Relaxed structures: Fm-3m SrCl2(110) on P61 In2Se3(10-10)

4 cells of SrCl2(110) on 1 of In2Se3(10-10), with [001] along [1-210]; the film is strained by +3.5% and −1.9% in the plane and +0.2% along its normal. The learned potential PET-MAD placed the film on the substrate, for up to three pairs of terminations. DFT then relaxed up to 6 Å on each side of the interface, with the rest of the substrate held and the rest of the film rigid, and the same atoms of each slab alone.

The interface (64 Cl, 48 In, 72 Se and 32 Sr atoms), relaxed in r2SCAN+rVV10:
216
Lattice="7.2031 0 0 0 19.3163 0 0 0 57.6" pbc="T T F"
Se 5.067 2.857 6.859
Se 2.423 6.289 7.134
Se 4.628 10.372 7.12
Se 2.018 13.69 7.26
Se 2.478 18.684 7.267
Se 5.296 15.627 7.419
In 2.98 3.968 7.787
In 4.364 12.811 7.839
In 4.662 0.604 7.86
In 2.749 16.016 7.955
Se 5.8 6.843 9.034
Se 1.232 9.594 9.217
Se 1.254 2.766 9.27
In 1.194 6.951 9.296
In 5.759 9.678 9.298
In 6.253 16.294 9.674
In 1.425 19.25 9.668
Se 6.122 12.696 9.791
Se 5.993 19.046 9.825
Se 1.54 16.506 10.239
Se 5.126 3.634 11.228
In 4.76 6.54 11.401
Se 2.163 12.815 11.405
In 2.555 3.28 11.514
In 2.267 10.158 11.519
Se 2.17 6.09 11.557
Se 2.922 0.422 11.743
Se 4.711 9.368 11.721
In 4.662 13.394 11.724
Se 4.597 16.055 11.667
Se 6.079 18.993 13.493
In 6.081 3.753 13.637
Se 6.271 6.388 13.615
Se 0.728 10.049 13.603
In 1.287 0.534 13.732
Se 1.41 15.774 13.659
In 1.052 12.889 13.809
Se 1.401 3.168 13.886
In 6.03 16.108 13.879
Se 5.689 13.268 14.057
Se 2.241 6.829 15.317
Se 4.87 9.607 15.5
Se 4.669 2.896 15.605
In 4.794 6.973 15.675
In 2.225 9.669 15.701
In 4.978 0.011 15.841
Se 2.534 12.555 15.936
In 2.409 16.631 15.866
Se 2.333 19.265 16.041
Se 4.962 16.488 16.225
Se 1.514 3.61 17.485
In 6.151 3.23 17.733
In 1.173 6.45 17.663
Se 5.802 12.826 17.656
In 5.916 10.192 17.809
Se 6.476 0.391 17.939
Se 5.793 6.116 17.883
In 1.122 13.412 17.904
Se 0.932 16.046 17.926
Se 1.124 9.335 18.048
Se 2.478 18.993 19.731
Se 4.329 10.049 19.841
In 2.48 3.753 19.875
Se 2.67 6.388 19.853
Se 5.012 15.774 19.896
In 4.889 0.534 19.97
In 4.654 12.889 20.047
Se 5.002 3.168 20.124
In 2.428 16.108 20.117
Se 2.088 13.268 20.295
Se 5.843 6.829 21.555
Se 1.269 9.607 21.738
Se 1.067 2.896 21.843
In 1.193 6.973 21.913
In 5.827 9.669 21.939
In 1.377 0.011 22.079
In 6.01 16.631 22.104
Se 6.136 12.555 22.174
Se 5.934 19.265 22.279
Se 1.36 16.488 22.463
Se 5.115 3.61 23.723
In 4.775 6.45 23.901
Se 2.201 12.826 23.894
In 2.55 3.23 23.971
In 2.314 10.192 24.047
Se 2.191 6.116 24.121
In 4.723 13.412 24.142
Se 2.874 0.391 24.177
Se 4.534 16.046 24.164
Se 4.726 9.335 24.286
Se 0.66 10.074 26.033
In 6.151 3.747 26.058
Se 5.955 6.368 26.244
Se 1.46 15.805 26.204
Se 6.123 19.057 26.172
In 1.389 0.506 26.302
In 1.074 12.934 26.26
Se 1.436 3.16 26.395
In 6.064 16.149 26.374
Se 5.714 13.299 26.529
Se 1.862 6.871 27.463
Se 4.736 9.032 27.982
In 2.265 9.68 28.041
Se 4.642 3.148 28.055
In 4.107 5.801 28.109
Se 2.638 12.465 28.303
In 2.453 16.619 28.466
In 5.167 19.117 28.624
Se 2.472 19.265 28.61
Se 5.047 16.408 28.794
In 5.989 10.486 29.517
In 0.506 6.638 29.673
In 1.123 13.355 30.173
In 6.262 3.443 30.311
Se 0.945 9.233 30.336
Se 5.831 12.808 30.281
Se 5.249 6.01 30.439
Se 1.489 4.439 30.537
Se 1.073 15.879 30.483
Se 6.148 0.892 30.722
Cl 2.467 12.565 32.183
Cl 6.407 3.229 33.251
Cl 2.869 7.905 33.345
Cl 6.541 7.874 33.33
Cl 6.431 17.591 33.379
Cl 2.807 17.686 33.398
Sr 0.994 0.668 33.5
Cl 2.806 2.996 33.483
Sr 1.044 10.224 33.531
Sr 1.175 5.457 33.59
Sr 1.034 15.373 33.582
Cl 6.679 12.798 33.71
Sr 4.735 7.907 35.732
Cl 2.969 10.525 35.714
Cl 2.964 15.007 35.729
Sr 4.678 3.09 35.801
Sr 4.677 17.637 35.752
Cl 2.864 0.676 35.917
Cl 6.487 0.736 35.867
Cl 2.96 5.531 35.91
Cl 6.54 5.497 35.904
Cl 6.554 10.26 35.943
Sr 4.909 12.774 35.982
Cl 6.531 15.277 35.992
Sr 1.183 0.696 38.338
Cl 2.998 3.11 38.338
Cl 6.57 3.109 38.339
Sr 1.183 5.525 38.338
Cl 2.998 7.939 38.338
Cl 6.57 7.938 38.339
Sr 1.183 10.354 38.338
Cl 2.998 12.768 38.338
Cl 6.57 12.768 38.339
Sr 1.183 15.183 38.338
Cl 2.998 17.598 38.338
Cl 6.57 17.597 38.339
Cl 2.968 0.695 40.804
Cl 6.6 0.696 40.803
Sr 4.784 3.11 40.804
Cl 2.968 5.524 40.804
Cl 6.6 5.525 40.803
Sr 4.784 7.939 40.804
Cl 2.968 10.353 40.804
Cl 6.6 10.354 40.803
Sr 4.784 12.768 40.804
Cl 2.968 15.182 40.804
Cl 6.6 15.183 40.803
Sr 4.784 17.597 40.804
Sr 1.183 0.696 43.27
Cl 2.998 3.11 43.27
Cl 6.57 3.109 43.27
Sr 1.183 5.525 43.27
Cl 2.998 7.939 43.27
Cl 6.57 7.938 43.27
Sr 1.183 10.354 43.27
Cl 2.998 12.768 43.27
Cl 6.57 12.768 43.27
Sr 1.183 15.183 43.27
Cl 2.998 17.598 43.27
Cl 6.57 17.597 43.27
Cl 2.968 0.695 45.736
Cl 6.6 0.696 45.736
Sr 4.784 3.11 45.736
Cl 2.968 5.524 45.736
Cl 6.6 5.525 45.736
Sr 4.784 7.939 45.736
Cl 2.968 10.353 45.736
Cl 6.6 10.354 45.736
Sr 4.784 12.768 45.736
Cl 2.968 15.182 45.736
Cl 6.6 15.183 45.736
Sr 4.784 17.597 45.736
Cl 2.962 3.112 48.159
Cl 6.606 3.112 48.157
Cl 2.962 7.941 48.159
Cl 6.606 7.941 48.157
Cl 2.962 12.77 48.159
Cl 6.606 12.77 48.157
Cl 2.962 17.599 48.159
Cl 6.606 17.599 48.157
Sr 1.184 0.699 48.335
Sr 1.184 5.528 48.335
Sr 1.184 10.357 48.335
Sr 1.184 15.186 48.335
Sr 4.785 3.114 50.394
Sr 4.785 7.943 50.394
Sr 4.785 12.772 50.394
Sr 4.785 17.602 50.394
Cl 3.057 0.698 50.74
Cl 6.517 0.698 50.733
Cl 3.057 5.527 50.74
Cl 6.517 5.527 50.733
Cl 3.057 10.356 50.74
Cl 6.517 10.356 50.733
Cl 3.057 15.185 50.74
Cl 6.517 15.185 50.733

The strained slab of Fm-3m SrCl2(110) alone (64 Cl and 32 Sr atoms), relaxed in r2SCAN+rVV10:
96
Lattice="7.2031 0 0 0 19.3163 0 0 0 30.72" pbc="T T F"
Cl 2.907 3.115 6.662
Cl 6.649 3.115 6.657
Cl 2.907 7.944 6.662
Cl 6.649 7.944 6.657
Cl 2.907 12.774 6.662
Cl 6.649 12.774 6.657
Cl 2.907 17.603 6.662
Cl 6.649 17.603 6.657
Sr 1.177 0.703 7.003
Sr 1.177 5.532 7.003
Sr 1.177 10.361 7.003
Sr 1.177 15.19 7.003
Sr 4.779 3.115 9.062
Sr 4.779 7.944 9.062
Sr 4.779 12.773 9.062
Sr 4.779 17.602 9.062
Cl 2.999 0.699 9.239
Cl 6.558 0.699 9.239
Cl 2.999 5.528 9.239
Cl 6.558 5.528 9.239
Cl 2.999 10.357 9.239
Cl 6.558 10.357 9.239
Cl 2.999 15.186 9.239
Cl 6.558 15.186 9.239
Sr 1.175 0.698 11.661
Cl 2.991 3.113 11.66
Cl 6.562 3.112 11.661
Sr 1.175 5.527 11.661
Cl 2.991 7.942 11.66
Cl 6.562 7.941 11.661
Sr 1.175 10.356 11.661
Cl 2.991 12.771 11.66
Cl 6.562 12.77 11.661
Sr 1.175 15.185 11.661
Cl 2.991 17.6 11.66
Cl 6.562 17.599 11.661
Cl 2.961 0.698 14.127
Cl 6.592 0.699 14.126
Sr 4.777 3.113 14.126
Cl 2.961 5.527 14.127
Cl 6.592 5.528 14.126
Sr 4.777 7.942 14.126
Cl 2.961 10.356 14.127
Cl 6.592 10.357 14.126
Sr 4.777 12.771 14.126
Cl 2.961 15.185 14.127
Cl 6.592 15.186 14.126
Sr 4.777 17.6 14.126
Sr 1.175 0.698 16.592
Cl 2.991 3.113 16.592
Cl 6.562 3.112 16.593
Sr 1.175 5.527 16.592
Cl 2.991 7.942 16.592
Cl 6.562 7.941 16.593
Sr 1.175 10.356 16.592
Cl 2.991 12.771 16.592
Cl 6.562 12.77 16.593
Sr 1.175 15.185 16.592
Cl 2.991 17.6 16.592
Cl 6.562 17.599 16.593
Cl 2.961 0.698 19.059
Cl 6.592 0.699 19.058
Sr 4.777 3.113 19.058
Cl 2.961 5.527 19.059
Cl 6.592 5.528 19.058
Sr 4.777 7.942 19.058
Cl 2.961 10.356 19.059
Cl 6.592 10.357 19.058
Sr 4.777 12.771 19.058
Cl 2.961 15.185 19.059
Cl 6.592 15.186 19.058
Sr 4.777 17.6 19.058
Cl 2.954 3.115 21.482
Cl 6.599 3.115 21.48
Cl 2.954 7.944 21.482
Cl 6.599 7.944 21.48
Cl 2.954 12.773 21.482
Cl 6.599 12.773 21.48
Cl 2.954 17.602 21.482
Cl 6.599 17.602 21.48
Sr 1.176 0.701 21.658
Sr 1.176 5.53 21.658
Sr 1.176 10.359 21.658
Sr 1.176 15.189 21.658
Sr 4.778 3.117 23.716
Sr 4.778 7.946 23.716
Sr 4.778 12.775 23.716
Sr 4.778 17.604 23.716
Cl 3.05 0.701 24.063
Cl 6.51 0.701 24.055
Cl 3.05 5.53 24.063
Cl 6.51 5.53 24.055
Cl 3.05 10.359 24.063
Cl 6.51 10.359 24.055
Cl 3.05 15.188 24.063
Cl 6.51 15.188 24.055

The interface (64 Cl, 48 In, 72 Se and 32 Sr atoms), relaxed in r2SCAN+rVV10:
216
Lattice="7.2031 0 0 0 19.3163 0 0 0 60.48" pbc="T T F"
Se 1.992 7.139 7.517
Se 1.872 12.246 7.669
Se 4.863 9.611 7.841
In 4.394 7.189 8.391
In 2.194 9.88 8.39
Se 1.607 3.582 9.617
Se 5.685 5.518 9.677
Se 6.052 0.214 9.777
Se 5.806 12.927 9.84
In 1.224 13.556 9.833
Se 1.3 16.096 9.773
In 0.967 6.34 9.851
In 5.927 10.398 10.137
In 6.468 2.644 10.173
Se 0.909 9.1 10.499
Se 2.375 19.102 11.809
Se 2.63 6.308 11.925
In 2.626 3.654 12.033
Se 4.257 10.029 12.014
Se 4.916 15.878 12.017
In 4.848 0.385 12.053
In 2.253 16.042 12.133
In 4.637 13.115 12.197
Se 2.059 13.185 12.304
Se 5.124 3.087 12.382
Se 5.843 6.829 13.652
Se 1.269 9.607 13.835
Se 1.067 2.896 13.94
In 1.193 6.973 14.01
In 5.827 9.669 14.036
In 1.377 0.011 14.175
In 6.01 16.631 14.201
Se 6.136 12.555 14.271
Se 5.934 19.265 14.376
Se 1.36 16.488 14.559
Se 5.115 3.61 15.819
In 4.775 6.45 15.998
Se 2.201 12.826 15.99
In 2.55 3.23 16.067
In 2.314 10.192 16.144
Se 2.191 6.116 16.218
In 4.723 13.412 16.239
Se 2.874 0.391 16.273
Se 4.534 16.046 16.261
Se 4.726 9.335 16.383
Se 6.079 18.993 18.066
In 6.081 3.753 18.21
Se 6.271 6.388 18.188
Se 0.728 10.049 18.176
Se 1.41 15.774 18.231
In 1.287 0.534 18.305
In 1.052 12.889 18.382
Se 1.401 3.168 18.459
In 6.03 16.108 18.452
Se 5.689 13.268 18.63
Se 2.241 6.829 19.89
Se 4.87 9.607 20.073
Se 4.669 2.896 20.178
In 4.794 6.973 20.248
In 2.225 9.669 20.274
In 4.978 0.011 20.414
In 2.409 16.631 20.439
Se 2.534 12.555 20.509
Se 2.333 19.265 20.614
Se 4.962 16.488 20.797
Se 1.514 3.61 22.058
In 1.173 6.45 22.236
Se 5.802 12.826 22.228
In 6.151 3.23 22.305
In 5.916 10.192 22.382
Se 6.476 0.391 22.511
Se 5.793 6.116 22.456
In 1.122 13.412 22.477
Se 0.932 16.046 22.499
Se 1.124 9.335 22.621
Se 2.478 18.993 24.304
In 2.48 3.753 24.448
Se 2.67 6.388 24.426
Se 4.329 10.049 24.414
In 4.889 0.534 24.543
Se 5.012 15.774 24.469
In 4.654 12.889 24.62
Se 5.002 3.168 24.697
In 2.428 16.108 24.69
Se 2.088 13.268 24.868
Se 5.843 6.829 26.128
Se 1.269 9.607 26.311
Se 1.067 2.896 26.416
In 1.193 6.973 26.486
In 5.827 9.669 26.512
In 1.377 0.011 26.652
Se 6.136 12.555 26.747
In 6.01 16.631 26.677
Se 5.934 19.265 26.852
Se 1.36 16.488 27.035
Se 2.102 12.791 28.235
Se 5.147 3.574 28.355
In 2.561 3.422 28.508
In 4.911 6.454 28.57
Se 2.96 0.392 28.655
Se 2.255 6.2 28.689
In 2.313 10.123 28.662
In 4.596 13.312 28.657
Se 4.547 15.958 28.728
Se 4.79 9.432 28.869
Se 6.226 18.726 30.15
In 1.246 0.62 30.518
In 0.898 12.602 30.563
In 6.033 3.911 30.785
In 6.224 15.972 30.759
Se 1.391 3.179 30.878
Se 1.593 15.306 30.904
Se 5.88 6.438 30.953
Se 1.313 10.165 31.051
Se 5.615 13.257 31.091
In 4.851 0.097 32.257
Se 5.138 2.546 32.835
Se 2.256 19.171 32.812
In 2.535 16.616 32.879
Se 5.151 16.787 33.075
Cl 1.578 15.661 34.983
Cl 0.821 5.022 35.54
Cl 0.77 9.737 35.538
Cl 4.374 9.669 35.492
Cl 4.47 0.164 35.623
Cl 4.465 5.054 35.599
Cl 0.743 0.25 35.806
Sr 6.244 2.688 35.768
Sr 6.24 7.311 35.772
Sr 6.105 11.861 35.833
Cl 5.068 14.531 35.898
Sr 6.308 17.236 35.94
Cl 0.885 12.413 37.89
Sr 2.679 0.24 38.033
Sr 2.691 5.004 37.956
Sr 2.629 9.751 37.955
Cl 4.49 2.598 38.136
Cl 0.896 2.652 38.144
Cl 0.856 7.399 38.104
Cl 4.484 7.439 38.149
Sr 2.88 14.68 38.082
Cl 4.426 12.109 38.171
Cl 0.953 16.96 38.157
Cl 4.483 17.122 38.184
Cl 0.958 0.171 40.558
Cl 4.529 0.17 40.559
Sr 6.346 2.585 40.558
Cl 0.958 5 40.558
Cl 4.529 4.999 40.559
Sr 6.346 7.415 40.558
Cl 0.958 9.829 40.558
Cl 4.529 9.829 40.559
Sr 6.346 12.244 40.558
Cl 0.958 14.658 40.558
Cl 4.529 14.658 40.559
Sr 6.346 17.073 40.558
Sr 2.744 0.171 43.024
Cl 0.928 2.585 43.025
Cl 4.559 2.586 43.024
Sr 2.744 5 43.024
Cl 0.928 7.414 43.025
Cl 4.559 7.415 43.024
Sr 2.744 9.829 43.024
Cl 0.928 12.243 43.025
Cl 4.559 12.244 43.024
Sr 2.744 14.658 43.024
Cl 0.928 17.072 43.025
Cl 4.559 17.073 43.024
Cl 0.958 0.171 45.49
Cl 4.529 0.17 45.491
Sr 6.346 2.585 45.49
Cl 0.958 5 45.49
Cl 4.529 4.999 45.491
Sr 6.346 7.415 45.49
Cl 0.958 9.829 45.49
Cl 4.529 9.829 45.491
Sr 6.346 12.244 45.49
Cl 0.958 14.658 45.49
Cl 4.529 14.658 45.491
Sr 6.346 17.073 45.49
Sr 2.744 0.171 47.956
Cl 0.928 2.585 47.957
Cl 4.559 2.586 47.956
Sr 2.744 5 47.956
Cl 0.928 7.414 47.957
Cl 4.559 7.415 47.956
Sr 2.744 9.829 47.956
Cl 0.928 12.243 47.957
Cl 4.559 12.244 47.956
Sr 2.744 14.658 47.956
Cl 0.928 17.072 47.957
Cl 4.559 17.073 47.956
Cl 0.921 0.173 50.38
Cl 4.566 0.173 50.378
Cl 0.921 5.002 50.38
Cl 4.566 5.002 50.378
Cl 0.921 9.831 50.38
Cl 4.566 9.831 50.378
Cl 0.921 14.66 50.38
Cl 4.566 14.66 50.378
Sr 6.347 2.588 50.556
Sr 6.347 7.418 50.556
Sr 6.347 12.247 50.556
Sr 6.347 17.076 50.556
Sr 2.745 0.175 52.614
Sr 2.745 5.004 52.614
Sr 2.745 9.833 52.614
Sr 2.745 14.662 52.614
Cl 1.017 2.588 52.961
Cl 4.477 2.588 52.953
Cl 1.017 7.417 52.961
Cl 4.477 7.417 52.953
Cl 1.017 12.246 52.961
Cl 4.477 12.246 52.953
Cl 1.017 17.075 52.961
Cl 4.477 17.075 52.953
